Relaxed point defects in AgScO2 (P63/mmc)

Each is one defect in a periodic cell, named by the atoms that it adds and removes. Nearby atoms may have rearranged, and its site needn't be the most stable one. Unless it was free, the lattice is the bulk crystal's, which may come from another functional.

Ag in place of one Sc atom (Ag19O36Sc17, charge -1, atomic moments summing to 0.9 μB), relaxed in r2SCAN:
72
Lattice="9.6117 0 0 4.8059 8.324 0 0 0 12.4015" pbc="T T T"
Sc 8.029 2.778 0.047
Sc 9.613 5.554 0.002
Sc 7.993 8.321 0.01
Sc 11.193 2.777 0.052
O 4.805 4.615 1.032
O 7.999 4.662 1.018
O 11.23 4.664 1.019
O 9.619 7.404 1.024
O 12.763 7.351 1.045
O 3.21 1.84 1.052
O 6.4 1.839 1.05
O 6.493 7.326 1.063
O 9.611 2.151 1.182
Ag 3.209 1.848 3.114
Ag 6.406 1.848 3.109
Ag 4.807 4.615 3.089
Ag 8.006 4.642 3.083
Ag 11.224 4.645 3.083
Ag 6.423 7.386 3.098
Ag 9.616 7.404 3.088
Ag 12.825 7.397 3.09
Ag 9.616 1.944 3.18
O 3.201 1.852 5.188
O 6.408 1.855 5.183
O 9.614 1.851 5.222
O 4.806 4.61 5.161
O 8.012 4.612 5.164
O 11.211 4.611 5.163
O 6.41 7.41 5.164
O 9.609 7.404 5.164
O 12.815 7.407 5.156
Sc 0 0 6.199
Sc 3.203 0 6.205
Sc 1.605 2.775 6.23
Sc 4.806 2.775 6.214
Sc 8.009 2.774 6.225
Sc 9.613 5.549 6.183
Sc 6.411 5.551 6.173
Sc 12.813 5.551 6.169
Sc 11.217 8.322 6.192
O 1.605 0.917 7.24
O 4.811 0.92 7.232
O 8.009 0.915 7.234
O 3.208 3.713 7.234
O 6.408 3.712 7.233
O 9.613 3.715 7.239
O 4.806 6.472 7.176
O 8.012 6.469 7.215
O 11.217 6.472 7.211
Ag 4.804 6.379 9.219
Ag 1.595 0.927 9.307
Ag 4.804 0.919 9.309
Ag 7.996 0.938 9.3
Ag 3.195 3.679 9.313
Ag 6.414 3.682 9.315
Ag 9.612 3.71 9.31
Ag 8.014 6.476 9.288
Ag 11.211 6.476 9.285
O 4.809 6.174 11.217
O 7.927 0.999 11.336
O 8.018 6.486 11.348
O 11.211 6.484 11.347
O 4.8 0.92 11.373
O 1.656 0.974 11.352
O 3.188 3.661 11.378
O 6.421 3.662 11.379
O 9.615 3.709 11.366
Sc 3.227 5.546 12.346
Ag 0.001 0 12.4
Sc 6.426 0.005 12.388
Sc 4.806 2.77 12.393
Sc 6.39 5.547 12.352

Sc in place of one O atom (Ag18O35Sc19, charge +1), loosely relaxed in r2SCAN:
72
Lattice="9.6117 0 0 4.8059 8.324 0 0 0 12.4015" pbc="T T T"
Sc 3.258 5.566 0.031
Sc 9.655 5.575 0.048
Sc 4.879 2.775 0.309
O 6.667 1.742 0.81
O 8.041 4.584 0.943
O 9.726 7.464 0.912
O 3.173 1.833 1.022
O 11.276 4.664 1.043
O 6.456 7.405 0.986
O 4.866 4.739 1.063
O 12.776 7.589 1.101
Sc 7.499 0.88 2.294
Ag 9.86 1.988 2.693
Ag 2.959 1.784 3.108
Ag 7.992 4.356 3.06
Ag 11.13 4.536 3.108
Ag 4.996 4.704 3.14
Ag 6.363 7.473 3.073
Ag 9.735 7.602 3.058
Ag 12.848 6.733 3.184
Ag 5.545 2.137 3.409
O 9.617 1.857 5.115
O 8.007 4.597 5.141
O 6.411 7.39 5.134
O 3.205 1.861 5.189
O 4.801 4.604 5.202
O 11.23 4.618 5.156
O 9.623 7.401 5.16
O 12.795 7.389 5.17
O 6.427 1.836 5.374
Sc 9.621 0.022 6.13
Sc 9.607 5.547 6.149
Sc 8.042 2.76 6.198
Sc 11.195 2.756 6.182
Sc 6.419 5.547 6.187
Sc 8.011 8.317 6.173
Sc 11.213 8.319 6.25
Sc 4.819 2.769 6.329
Sc 3.209 5.543 6.251
O 1.602 0.909 7.222
O 8.061 0.887 7.229
O 9.628 3.716 7.231
O 11.203 6.445 7.235
O 4.823 6.484 7.218
O 8.018 6.468 7.204
O 4.766 0.888 7.272
O 3.189 3.702 7.29
O 6.427 3.743 7.27
Ag 8.151 0.917 9.245
Ag 1.606 0.944 9.292
Ag 4.744 0.973 9.306
Ag 6.368 3.737 9.307
Ag 9.692 3.709 9.281
Ag 11.239 6.399 9.271
Ag 4.83 6.489 9.278
Ag 8.035 6.475 9.268
Ag 3.259 3.713 9.362
O 8.178 0.938 11.295
O 11.294 6.404 11.329
O 1.596 0.988 11.399
O 4.792 1.042 11.366
O 6.35 3.716 11.375
O 9.731 3.7 11.368
O 4.818 6.508 11.375
O 8.068 6.484 11.351
O 3.327 3.73 11.467
Sc 11.21 8.321 12.003
Sc 8.018 2.885 12.096
Sc 4.902 8.282 12.316
Sc 3.254 0.016 12.387
Sc 1.745 2.845 12.351
Sc 6.469 5.574 12.38

Sc in place of one O atom (Ag18O35Sc19, charge +3), loosely relaxed in r2SCAN:
72
Lattice="9.6117 0 0 4.8059 8.324 0 0 0 12.4015" pbc="T T T"
Sc 6.341 0.027 0.013
Sc 4.742 2.816 0.033
Sc 6.335 5.576 0.037
Sc 9.55 5.582 0.006
O 6.327 1.889 1.042
O 4.714 4.674 1.047
O 7.932 4.659 1.039
O 11.159 4.654 0.998
O 12.758 7.42 0.994
O 9.494 7.459 0.988
O 3.044 1.737 1.166
O 6.404 7.575 1.16
Sc 1.986 0.675 2.509
Ag 9.347 1.981 2.695
Ag 6.609 1.803 3.101
Ag 8.185 4.443 3.095
Ag 11.172 4.6 3.077
Ag 4.552 4.8 3.104
Ag 9.579 7.432 3.07
Ag 12.793 7.451 3.073
Ag 3.998 2.233 3.212
Ag 6.583 6.493 3.219
O 9.585 1.872 5.043
O 3.173 1.835 5.109
O 6.389 1.868 5.14
O 4.784 4.644 5.135
O 7.997 4.638 5.132
O 11.2 4.642 5.128
O 9.589 7.418 5.121
O 12.793 7.41 5.124
O 6.411 7.457 5.087
Sc 9.591 0.041 6.121
Sc 11.176 2.784 6.133
Sc 3.192 0.017 6.208
Sc 6.399 0.011 6.176
Sc 4.789 2.791 6.231
Sc 8.014 2.779 6.165
Sc 6.391 5.569 6.221
Sc 9.607 5.561 6.178
Sc 12.792 5.57 6.195
O 1.577 0.945 7.187
O 4.799 0.939 7.21
O 8.004 0.94 7.204
O 3.18 3.71 7.201
O 6.396 3.72 7.218
O 9.602 3.71 7.209
O 4.796 6.508 7.189
O 7.999 6.486 7.202
O 11.195 6.495 7.208
Ag 1.515 0.975 9.263
Ag 4.797 0.975 9.268
Ag 7.984 0.966 9.286
Ag 3.161 3.708 9.27
Ag 6.352 3.734 9.288
Ag 9.566 3.7 9.293
Ag 4.777 6.504 9.259
Ag 7.96 6.457 9.262
Ag 11.165 6.501 9.274
O 1.484 0.986 11.394
O 4.764 1.013 11.356
O 7.982 1.001 11.417
O 3.151 3.691 11.381
O 9.53 3.669 11.424
O 6.292 3.759 11.396
O 4.775 6.503 11.37
O 7.908 6.457 11.352
O 11.13 6.517 11.361
Sc 3.188 0.002 12.129
Sc 7.843 2.862 12.346
Sc 11.179 2.869 12.309
Sc 14.309 8.288 12.29
Sc 12.731 5.591 12.364

Sc in place of one O atom (Ag18O35Sc19, charge +5), relaxed in r2SCAN:
72
Lattice="9.6117 0 0 4.8059 8.324 0 0 0 12.4015" pbc="T T T"
Sc 6.44 5.613 0.061
O 3.192 1.949 0.974
O 6.47 1.954 0.959
O 8.031 4.606 1.02
O 11.227 4.598 0.986
O 4.807 4.675 1.026
O 6.366 7.495 1.044
O 12.878 7.484 1.009
O 9.631 7.452 1.054
Ag 3.428 1.842 3.017
Ag 10.447 1.877 3.015
Ag 6.139 2.345 2.962
Ag 11.101 4.519 3.025
Ag 12.612 6.74 2.962
Ag 8.049 4.578 3.082
Ag 4.817 4.697 3.061
Ag 6.321 7.434 3.091
Ag 9.635 7.4 3.11
Sc 8.02 0.84 4.035
O 6.562 1.736 5.053
O 9.458 1.702 5.056
O 3.206 1.801 5.066
O 8.01 4.531 5.142
O 4.794 4.597 5.087
O 11.183 4.57 5.073
O 6.336 7.409 5.144
O 12.783 7.5 5.087
O 9.659 7.388 5.171
Sc 1.615 2.744 6.14
Sc 4.779 2.747 6.123
Sc 3.186 5.487 6.133
Sc 6.408 5.518 6.122
Sc 8.007 8.279 6.142
Sc 9.593 5.517 6.151
Sc 8.005 2.808 6.402
Sc 4.862 8.248 6.447
Sc 11.136 8.242 6.444
O 3.197 3.658 7.103
O 1.63 0.936 7.213
O 4.764 0.946 7.209
O 6.348 3.67 7.17
O 9.664 3.655 7.2
O 4.777 6.377 7.188
O 7.991 6.438 7.174
O 11.226 6.376 7.223
O 8.001 0.889 7.272
Ag 3.237 3.725 9.182
Ag 6.358 3.747 9.233
Ag 8.04 0.947 9.347
Ag 1.625 0.965 9.302
Ag 4.778 0.952 9.296
Ag 9.654 3.701 9.281
Ag 4.805 6.415 9.256
Ag 11.215 6.442 9.309
Ag 8.002 6.487 9.277
O 3.283 3.807 11.261
O 6.365 3.827 11.298
O 4.837 6.453 11.324
O 1.57 0.998 11.403
O 4.82 0.977 11.371
O 8.083 1.009 11.428
O 9.635 3.708 11.375
O 8.007 6.525 11.385
O 11.229 6.529 11.382
Sc 1.763 2.911 12.137
Sc 7.894 2.927 12.149
Sc 4.827 8.214 12.19
Sc 3.229 0.049 12.395
Sc 6.418 0.056 12.399
Sc 4.823 2.832 12.355
Sc 9.62 5.612 12.385
Sc 12.824 5.609 12.381

Sc in place of one O atom (Ag18O35Sc19, charge -1), loosely relaxed in r2SCAN:
72
Lattice="9.6117 0 0 4.8059 8.324 0 0 0 12.4015" pbc="T T T"
Sc 9.611 5.55 -0.001
Sc 12.815 5.552 0.028
Sc 11.214 8.321 0.031
Sc 6.411 5.591 0.15
Sc 8.043 2.76 0.15
O 9.855 1.653 0.417
O 6.361 7.711 0.415
O 12.937 7.47 0.812
O 3.009 1.738 0.892
O 11.218 4.519 0.885
O 9.52 7.457 0.883
O 6.344 1.829 1.044
O 4.757 4.582 1.045
O 8.052 4.652 1.024
Sc 1.399 0.807 1.783
Ag 11.093 4.306 3.019
Ag 9.265 7.462 3.019
Ag 13.294 7.679 3.007
Ag 6.405 1.846 3.112
Ag 3.531 2.041 3.092
Ag 4.806 4.623 3.111
Ag 8.02 4.635 3.142
Ag 9.165 2.146 3.238
Ag 6.435 6.872 3.244
O 11.216 4.604 5.112
O 9.596 7.41 5.115
O 12.858 7.424 5.134
O 3.227 1.865 5.164
O 6.42 1.891 5.169
O 4.849 4.616 5.168
O 7.979 4.61 5.234
O 9.609 1.84 5.391
O 6.398 7.4 5.395
Sc 9.63 5.56 6.121
Sc 12.811 5.57 6.086
Sc 11.229 8.311 6.087
Sc 3.191 0.015 6.234
Sc 1.605 2.759 6.233
Sc 4.819 2.784 6.222
Sc 0.027 0.02 6.313
Sc 8.027 2.777 6.288
Sc 6.417 5.563 6.295
O 4.845 0.925 7.187
O 7.935 0.902 7.245
O 3.221 3.736 7.187
O 9.637 3.767 7.235
O 4.744 6.427 7.244
O 8.08 6.464 7.234
O 11.226 6.482 7.162
O 1.667 0.965 7.311
O 6.397 3.694 7.326
Ag 4.82 0.965 9.224
Ag 3.242 3.694 9.224
Ag 11.213 6.473 9.247
Ag 7.867 0.997 9.255
Ag 9.589 3.705 9.265
Ag 4.795 6.319 9.255
Ag 8.004 6.455 9.265
Ag 6.431 3.712 9.401
Ag 1.694 0.973 9.558
O 4.908 1.007 11.282
O 7.815 1.031 11.284
O 3.322 3.747 11.283
O 9.512 3.775 11.312
O 4.801 6.252 11.284
O 8.026 6.348 11.31
O 11.22 6.477 11.349
O 6.451 3.725 11.491
Sc 14.272 8.241 11.731
Sc 11.213 2.908 11.948
Sc 8.125 8.257 11.942
Sc 4.84 2.794 12.36

Sc in place of one O atom (Ag18O35Sc19, charge -3), relaxed in r2SCAN:
72
Lattice="9.6117 0 0 4.8059 8.324 0 0 0 12.4015" pbc="T T T"
Sc 6.425 0.005 0.001
Sc 4.786 2.767 0.142
Sc 8.05 2.773 0.122
Sc 6.425 5.599 0.131
O 2.956 1.709 0.455
O 9.886 1.71 0.457
O 6.42 7.717 0.454
O 11.226 4.541 0.775
O 9.543 7.46 0.778
O 12.927 7.466 0.807
O 4.777 4.666 1.049
O 8.07 4.663 1.023
O 6.424 1.811 1.052
Sc 1.627 0.948 1.749
Ag 11.211 3.866 3.002
Ag 13.336 7.699 3.007
Ag 8.961 7.756 3.001
Ag 6.408 1.791 3.126
Ag 4.754 4.645 3.13
Ag 8.019 4.636 3.137
Ag 3.692 2.126 3.217
Ag 9.142 2.096 3.213
Ag 6.381 6.885 3.215
O 12.829 7.404 5.142
O 6.394 1.881 5.195
O 4.83 4.594 5.202
O 7.953 4.594 5.23
O 11.203 4.61 5.157
O 9.589 7.398 5.155
O 3.203 1.842 5.395
O 9.589 1.83 5.398
O 6.385 7.386 5.401
Sc 9.622 5.555 6.088
Sc 12.781 5.554 6.088
Sc 11.201 8.289 6.085
Sc 0.007 0.003 6.301
Sc 3.182 0 6.266
Sc 1.592 2.754 6.253
Sc 4.786 2.762 6.29
Sc 8.007 2.763 6.282
Sc 6.396 5.552 6.289
O 4.863 0.889 7.244
O 7.924 0.89 7.246
O 3.2 3.763 7.24
O 9.595 3.761 7.229
O 8.057 6.428 7.237
O 11.209 6.472 7.17
O 1.597 0.924 7.338
O 4.73 6.42 7.25
O 6.393 3.689 7.36
Ag 9.532 3.711 9.239
Ag 7.982 6.406 9.247
Ag 11.22 6.481 9.224
Ag 4.882 0.99 9.261
Ag 7.931 0.981 9.257
Ag 3.295 3.728 9.257
Ag 4.817 6.389 9.263
Ag 6.406 3.7 9.448
Ag 1.608 0.923 9.545
O 4.976 1.046 11.286
O 7.87 1.039 11.279
O 3.388 3.789 11.282
O 9.462 3.785 11.265
O 4.833 6.303 11.286
O 8.006 6.304 11.271
O 11.241 6.494 11.295
O 6.415 3.708 11.539
Sc 11.227 2.937 11.842
Sc 8.152 8.259 11.836
Sc 14.311 8.27 11.833
Sc 3.213 5.563 12.4
Sc 9.627 5.562 12.38

Sc in place of one O atom (Ag18O35Sc19, charge +2, atomic moments summing to 0.7 μB), loosely relaxed in r2SCAN:
72
Lattice="9.6117 0 0 4.8059 8.324 0 0 0 12.4015" pbc="T T T"
Sc 3.236 0.031 0.01
Sc 3.245 5.579 0.041
Sc 9.643 5.591 0.029
Sc 4.844 2.806 0.132
O 6.577 1.776 0.949
O 9.706 7.47 0.945
O 3.204 1.874 1.026
O 8.029 4.632 0.973
O 11.264 4.678 1.042
O 6.43 7.424 0.999
O 4.864 4.694 1.061
O 12.768 7.593 1.124
Sc 7.495 0.82 2.356
Ag 9.787 2.048 2.713
Ag 2.862 1.78 3.096
Ag 8.055 4.537 3.069
Ag 11.138 4.549 3.107
Ag 5.027 4.643 3.122
Ag 6.374 7.435 3.082
Ag 9.687 7.458 3.062
Ag 12.902 6.677 3.193
Ag 5.424 2.003 3.427
O 9.637 1.847 5.089
O 8.033 4.605 5.135
O 6.428 7.381 5.135
O 9.643 7.39 5.146
O 3.222 1.849 5.161
O 4.833 4.589 5.171
O 11.247 4.612 5.151
O 12.823 7.386 5.159
O 6.465 1.821 5.268
Sc 0.03 0.018 6.142
Sc 1.599 2.747 6.175
Sc 8.069 2.754 6.171
Sc 3.23 5.535 6.239
Sc 6.441 5.539 6.193
Sc 9.63 5.537 6.169
Sc 8.028 8.308 6.173
Sc 11.242 8.307 6.237
Sc 4.84 2.764 6.308
O 1.625 0.906 7.221
O 4.805 0.891 7.244
O 8.064 0.899 7.225
O 6.451 3.71 7.245
O 9.644 3.701 7.228
O 11.23 6.444 7.229
O 4.84 6.472 7.212
O 8.038 6.465 7.209
O 3.217 3.688 7.258
Ag 8.121 0.944 9.266
Ag 1.607 0.953 9.296
Ag 4.765 0.959 9.286
Ag 3.247 3.721 9.329
Ag 6.413 3.726 9.292
Ag 9.671 3.702 9.291
Ag 11.247 6.421 9.274
Ag 4.827 6.489 9.277
Ag 8.038 6.484 9.275
O 8.13 0.971 11.344
O 11.285 6.437 11.343
O 1.587 1.005 11.414
O 4.786 1.03 11.351
O 6.382 3.724 11.37
O 9.691 3.698 11.396
O 3.292 3.755 11.433
O 4.801 6.514 11.38
O 8.054 6.511 11.361
Sc 6.389 0.014 12.055
Sc 8.006 2.889 12.198
Sc 4.883 8.297 12.304
Sc 1.725 2.863 12.359
Sc 6.457 5.597 12.383

Sc in place of one O atom (Ag18O35Sc19, charge +4, atomic moments summing to 0.6 μB), loosely relaxed in r2SCAN:
72
Lattice="9.6117 0 0 4.8059 8.324 0 0 0 12.4015" pbc="T T T"
Sc 6.346 0.025 0.016
Sc 9.557 5.578 0.01
Sc 12.734 5.59 0.003
Sc 4.75 2.813 0.051
Sc 6.343 5.57 0.053
O 6.367 1.899 1.031
O 7.946 4.62 1.028
O 11.155 4.607 1.007
O 12.794 7.448 1.001
O 9.495 7.457 1.006
O 4.72 4.671 1.06
O 2.997 1.75 1.179
O 6.378 7.609 1.172
Sc 2.003 0.67 2.55
Ag 9.325 1.973 2.927
Ag 6.57 1.811 3.092
Ag 8.167 4.453 3.083
Ag 11.166 4.577 3.079
Ag 4.555 4.817 3.107
Ag 9.561 7.436 3.079
Ag 12.811 7.472 3.075
Ag 3.967 2.26 3.215
Ag 6.569 6.494 3.225
O 3.163 1.828 5.103
O 6.39 1.868 5.125
O 9.594 1.866 5.064
O 4.781 4.646 5.125
O 7.996 4.635 5.116
O 11.196 4.636 5.118
O 9.585 7.42 5.118
O 12.796 7.418 5.116
O 6.408 7.47 5.08
Sc 9.591 0.023 6.146
Sc 3.193 0.015 6.215
Sc 6.396 0.012 6.173
Sc 4.788 2.789 6.218
Sc 7.996 2.789 6.184
Sc 11.192 2.79 6.155
Sc 6.392 5.57 6.209
Sc 9.604 5.564 6.174
Sc 12.789 5.573 6.181
O 1.576 0.946 7.191
O 4.8 0.943 7.207
O 8.003 0.944 7.193
O 3.183 3.714 7.189
O 6.391 3.723 7.203
O 9.599 3.71 7.196
O 4.795 6.501 7.182
O 7.996 6.481 7.199
O 11.194 6.494 7.201
Ag 1.519 0.971 9.263
Ag 4.796 0.972 9.271
Ag 7.978 0.96 9.269
Ag 3.18 3.723 9.256
Ag 6.338 3.743 9.27
Ag 9.569 3.707 9.272
Ag 4.775 6.483 9.251
Ag 7.963 6.459 9.265
Ag 11.171 6.497 9.276
O 1.489 0.984 11.397
O 4.764 1.015 11.373
O 7.984 0.992 11.4
O 3.186 3.714 11.37
O 9.539 3.671 11.403
O 6.271 3.773 11.381
O 4.776 6.466 11.365
O 7.909 6.457 11.37
O 11.143 6.51 11.383
Sc 8 8.323 12.15
Sc 11.223 2.886 12.223
Sc 14.317 8.248 12.213
Sc 7.822 2.875 12.255

Sc in place of one O atom (Ag18O35Sc19, charge -2, atomic moments summing to 0.7 μB), loosely relaxed in r2SCAN:
72
Lattice="9.6117 0 0 4.8059 8.324 0 0 0 12.4015" pbc="T T T"
Sc 6.416 -0.001 0.015
Sc 12.819 5.559 0.016
Sc 4.781 2.762 0.144
Sc 8.033 2.769 0.075
Sc 6.414 5.572 0.059
O 2.952 1.709 0.456
O 9.876 1.72 0.512
O 6.424 7.691 0.531
O 11.216 4.52 0.815
O 9.521 7.457 0.817
O 12.918 7.461 0.834
O 6.434 1.817 1.046
O 4.794 4.672 1.046
O 8.042 4.651 1.028
Sc 1.646 0.964 1.759
Ag 11.24 3.985 3.009
Ag 9.085 7.742 3.007
Ag 13.284 7.688 3.016
Ag 6.41 1.799 3.118
Ag 8.023 4.634 3.103
Ag 4.762 4.653 3.12
Ag 3.678 2.122 3.236
Ag 9.159 2.091 3.228
Ag 6.387 6.902 3.23
O 11.205 4.589 5.141
O 9.576 7.408 5.137
O 12.829 7.405 5.137
O 6.395 1.88 5.184
O 4.827 4.598 5.186
O 7.963 4.599 5.174
O 3.195 1.843 5.402
O 9.608 1.838 5.379
O 6.397 7.397 5.371
Sc 9.622 5.555 6.077
Sc 12.784 5.554 6.09
Sc 11.202 8.294 6.087
Sc 0.01 0.007 6.292
Sc 3.183 0.007 6.286
Sc 1.596 2.753 6.286
Sc 4.788 2.764 6.285
Sc 8.007 2.765 6.263
Sc 6.398 5.55 6.266
O 4.869 0.891 7.247
O 7.932 0.897 7.234
O 3.208 3.77 7.246
O 9.585 3.769 7.22
O 4.745 6.423 7.233
O 8.056 6.42 7.219
O 11.204 6.471 7.165
O 1.588 0.915 7.349
O 6.404 3.697 7.33
Ag 9.525 3.722 9.234
Ag 7.987 6.401 9.233
Ag 11.211 6.475 9.237
Ag 4.886 0.984 9.267
Ag 7.942 0.969 9.253
Ag 3.299 3.74 9.265
Ag 4.813 6.402 9.251
Ag 6.405 3.696 9.411
Ag 1.59 0.907 9.564
O 4.968 1.029 11.297
O 7.876 1.016 11.285
O 3.375 3.792 11.295
O 9.461 3.787 11.268
O 4.816 6.314 11.283
O 8.01 6.305 11.268
O 11.225 6.481 11.324
O 6.402 3.694 11.502
Sc 11.22 2.93 11.839
Sc 8.139 8.256 11.845
Sc 14.31 8.263 11.877
Sc 9.62 5.557 12.396

Sc in place of one O atom (Ag18O35Sc19, charge -4, atomic moments summing to 0.7 μB), relaxed in r2SCAN:
72
Lattice="9.6117 0 0 4.8059 8.324 0 0 0 12.4015" pbc="T T T"
Sc 4.789 2.768 0.122
Sc 8.048 2.771 0.134
Sc 6.422 5.596 0.15
O 2.957 1.712 0.46
O 9.89 1.708 0.458
O 6.42 7.721 0.461
O 11.221 4.554 0.744
O 9.55 7.445 0.747
O 12.924 7.46 0.784
O 6.411 1.82 1.002
O 4.768 4.649 1.02
O 8.085 4.667 1.015
Sc 1.625 0.948 1.778
Ag 11.217 3.803 3.013
Ag 13.329 7.718 3.006
Ag 8.934 7.802 3.01
Ag 6.4 1.687 3.133
Ag 8.027 4.638 3.141
Ag 4.705 4.674 3.134
Ag 3.711 2.131 3.204
Ag 9.101 2.091 3.194
Ag 6.361 6.85 3.196
O 4.833 4.591 5.236
O 7.966 4.599 5.246
O 11.198 4.629 5.185
O 9.597 7.385 5.188
O 12.834 7.406 5.165
O 6.391 1.894 5.253
O 3.212 1.849 5.396
O 9.589 1.835 5.389
O 6.389 7.387 5.389
Sc 9.627 5.558 6.119
Sc 12.785 5.557 6.096
Sc 11.204 8.297 6.09
Sc 1.595 2.76 6.235
Sc 0.013 0.007 6.293
Sc 3.186 0.002 6.251
Sc 4.791 2.766 6.299
Sc 8.007 2.765 6.284
Sc 6.399 5.553 6.282
O 3.192 3.763 7.243
O 9.603 3.752 7.24
O 8.048 6.439 7.247
O 11.218 6.48 7.185
O 1.602 0.93 7.328
O 4.857 0.884 7.25
O 7.941 0.889 7.253
O 4.742 6.429 7.255
O 6.404 3.702 7.372
Ag 3.284 3.727 9.248
Ag 9.539 3.7 9.242
Ag 11.231 6.488 9.221
Ag 4.868 0.983 9.256
Ag 7.946 0.982 9.26
Ag 4.829 6.401 9.264
Ag 7.968 6.419 9.252
Ag 6.416 3.709 9.45
Ag 1.609 0.923 9.536
O 4.968 1.042 11.269
O 7.876 1.041 11.276
O 3.385 3.786 11.263
O 9.457 3.774 11.259
O 4.842 6.302 11.284
O 7.992 6.304 11.269
O 11.247 6.499 11.272
O 6.425 3.72 11.53
Sc 14.315 8.267 11.839
Sc 11.227 2.938 11.853
Sc 8.152 8.258 11.854
Sc 6.422 0.009 12.395
Sc 3.213 5.561 12.386
Sc 9.628 5.562 12.353

Ag in place of one Sc atom (Ag39O76Sc37, charge -2), relaxed in r2SCAN:
152
Lattice="-3.2039 -5.5493 12.4015 -11.2137 -8.324 0 1.6019 -13.8733 0" pbc="T T T"
Ag -9.611 -22.198 0.021
Sc -8.027 -19.453 0.01
Sc -9.611 -16.661 0.012
Sc -6.406 -16.65 0.018
Sc -3.192 -16.641 0.004
Sc -8.012 -13.873 0.009
Sc -4.804 -13.869 0.011
Sc -1.569 -13.872 0.001
Sc -6.418 -11.092 0.003
Sc 0.018 -11.129 0.002
O -4.793 -17.575 1.038
O -7.995 -17.541 1.038
O -9.618 -14.802 1.034
O -6.407 -14.795 1.047
O -3.238 -14.801 1.027
O -7.989 -12.05 1.026
O -4.81 -12.014 1.038
O -6.368 -9.252 1.017
O -3.201 -9.246 1.026
O -0.019 -9.215 1.022
O -4.801 -6.478 1.018
O -1.605 -6.471 1.017
O -3.22 -3.732 1.008
O -0.001 -3.712 1.045
O -0.244 -14.943 1.14
O -1.613 -12.017 1.057
O -9.364 -9.391 1.143
O -7.995 -6.471 1.056
O -9.614 -20.065 1.152
Ag -6.412 -20.35 3.116
Ag -8.012 -17.576 3.103
Ag -4.804 -17.572 3.098
Ag -9.611 -14.799 3.096
Ag -6.406 -14.798 3.109
Ag -3.203 -14.794 3.092
Ag -0.053 -14.826 3.149
Ag -11.21 -12.018 3.105
Ag -8.01 -12.021 3.093
Ag -4.806 -12.019 3.102
Ag -1.6 -12.025 3.118
Ag -6.408 -9.252 3.082
Ag -3.202 -9.255 3.087
Ag 0 -9.252 3.088
Ag -4.812 -6.476 3.075
Ag -1.595 -6.475 3.074
Ag -3.201 -3.694 3.07
Ag -9.612 -20.285 3.16
Ag -9.555 -9.282 3.152
O -1.598 -17.556 5.146
O -4.818 -6.476 5.143
O -1.591 -6.479 5.143
O -9.61 -20.362 5.222
O -6.417 -20.347 5.187
O -11.21 -17.584 5.168
O -8.008 -17.58 5.182
O -4.813 -17.569 5.169
O -9.608 -14.799 5.168
O -6.407 -14.8 5.181
O -3.201 -14.791 5.171
O 0.016 -14.785 5.21
O -11.208 -12.016 5.178
O -8.014 -12.021 5.174
O -4.802 -12.024 5.175
O -1.598 -12.024 5.191
O -6.415 -9.25 5.162
O -3.202 -9.258 5.16
O -9.625 -9.242 5.214
Sc -9.611 -22.2 6.25
Sc -11.214 -19.422 6.219
Sc -8.008 -19.424 6.224
Sc -4.806 -19.422 6.194
Sc -9.614 -16.65 6.193
Sc -6.408 -16.65 6.209
Sc -3.202 -16.646 6.187
Sc -11.215 -13.873 6.19
Sc -8.013 -13.872 6.199
Sc -4.803 -13.875 6.202
Sc -1.6 -13.873 6.212
Sc -9.613 -11.1 6.215
Sc -6.407 -11.096 6.192
Sc -3.201 -11.096 6.207
Sc -8.009 -8.324 6.207
Sc -4.807 -8.322 6.177
Sc -1.602 -8.324 6.182
Sc -3.204 -5.546 6.153
Sc -1.602 -2.775 6.201
O -9.613 -18.488 7.241
O -6.4 -18.496 7.239
O -3.191 -18.504 7.188
O -11.218 -15.722 7.209
O -8.014 -15.722 7.225
O -4.802 -15.725 7.227
O -1.608 -15.73 7.223
O -12.83 -12.961 7.193
O -9.614 -12.956 7.23
O -6.408 -12.947 7.22
O -3.207 -12.947 7.233
O -8.002 -10.177 7.232
O -4.807 -10.167 7.218
O -1.605 -10.163 7.232
O -6.398 -7.399 7.214
O -3.205 -7.385 7.18
O -11.225 -21.267 7.258
O -7.996 -21.27 7.259
O -11.217 -10.19 7.256
Ag -3.203 -7.46 9.243
Ag -9.614 -24.053 9.332
Ag -11.22 -21.272 9.327
Ag -8.002 -21.27 9.326
Ag -12.815 -18.493 9.312
Ag -9.613 -18.491 9.314
Ag -6.405 -18.493 9.319
Ag -3.257 -18.466 9.251
Ag -11.214 -15.721 9.283
Ag -8.009 -15.728 9.299
Ag -4.804 -15.726 9.307
Ag -1.605 -15.729 9.295
Ag -9.612 -12.952 9.309
Ag -12.765 -12.921 9.255
Ag -6.409 -12.948 9.292
Ag -3.203 -12.947 9.305
Ag -8.011 -10.174 9.303
Ag -4.803 -10.17 9.297
Ag -6.403 -7.395 9.285
O -4.819 -21.276 11.344
O -3.443 -18.359 11.261
O -11.2 -15.73 11.344
O -12.578 -12.808 11.264
O -3.201 -7.674 11.252
O -12.813 -24.034 11.355
O -9.594 -24.015 11.393
O -11.209 -21.275 11.384
O -8.013 -21.269 11.382
O -12.796 -18.53 11.378
O -9.613 -18.5 11.374
O -6.445 -18.494 11.384
O -8.004 -15.733 11.362
O -4.825 -15.697 11.374
O -6.407 -12.951 11.354
O -9.577 -12.945 11.374
O -3.196 -12.943 11.366
O -8.022 -10.172 11.363
O -4.819 -10.205 11.363
Sc -6.396 -16.654 12.398
Sc -12.832 -16.618 12.397
Sc -11.246 -13.874 12.399
Sc -8.01 -13.878 12.389
Sc -4.802 -13.873 12.391
Sc -9.622 -11.105 12.397
Sc -6.409 -11.097 12.382
Sc -3.203 -11.085 12.389
Sc -4.788 -8.294 12.39
